Relaxed crystal structures

SnBiAsTe (R3m), relaxed in r2SCAN+rVV10:
{"group": "R3m", "cell": {"a": 4.279, "c": 22.423}, "sites": [["Bi", "3a", 0, 0, 0], ["As", "3a", 0, 0, 0.7306], ["Sn", "3a", 0, 0, 0.4818], ["Te", "3a", 0, 0, 0.2237]]}

SnBiAsTe (P3m1), relaxed in r2SCAN+rVV10:
{"group": "P3m1", "cell": {"a": 4.137, "c": 8.516}, "sites": [["Bi", "1a", 0, 0, 0], ["As", "1b", "1/3", "2/3", 0.175], ["Sn", "1a", 0, 0, 0.4617], ["Te", "1c", "2/3", "1/3", 0.6649]]}

SnBiAsTe (R3m), relaxed in r2SCAN+rVV10:
{"group": "R3m", "cell": {"a": 8.632, "c": 21.852}, "sites": [["Bi", "3a", 0, 0, 0.1274], ["Bi", "9b", 0.1549, 0.8451, 0.9731], ["As", "3a", 0, 0, 0.8738], ["As", "9b", 0.833, 0.167, 0.0423], ["Te", "3a", 0, 0, 0.376], ["Te", "9b", 0.5028, 0.4972, 0.8728], ["Sn", "3a", 0, 0, 0.6446], ["Sn", "9b", 0.5139, 0.4861, 0.134]]}

PbBiAsTe (R3m), relaxed in r2SCAN+rVV10:
{"group": "R3m", "cell": {"a": 4.338, "c": 22.67}, "sites": [["Bi", "3a", 0, 0, 0], ["As", "3a", 0, 0, 0.7284], ["Pb", "3a", 0, 0, 0.4853], ["Te", "3a", 0, 0, 0.2309]]}
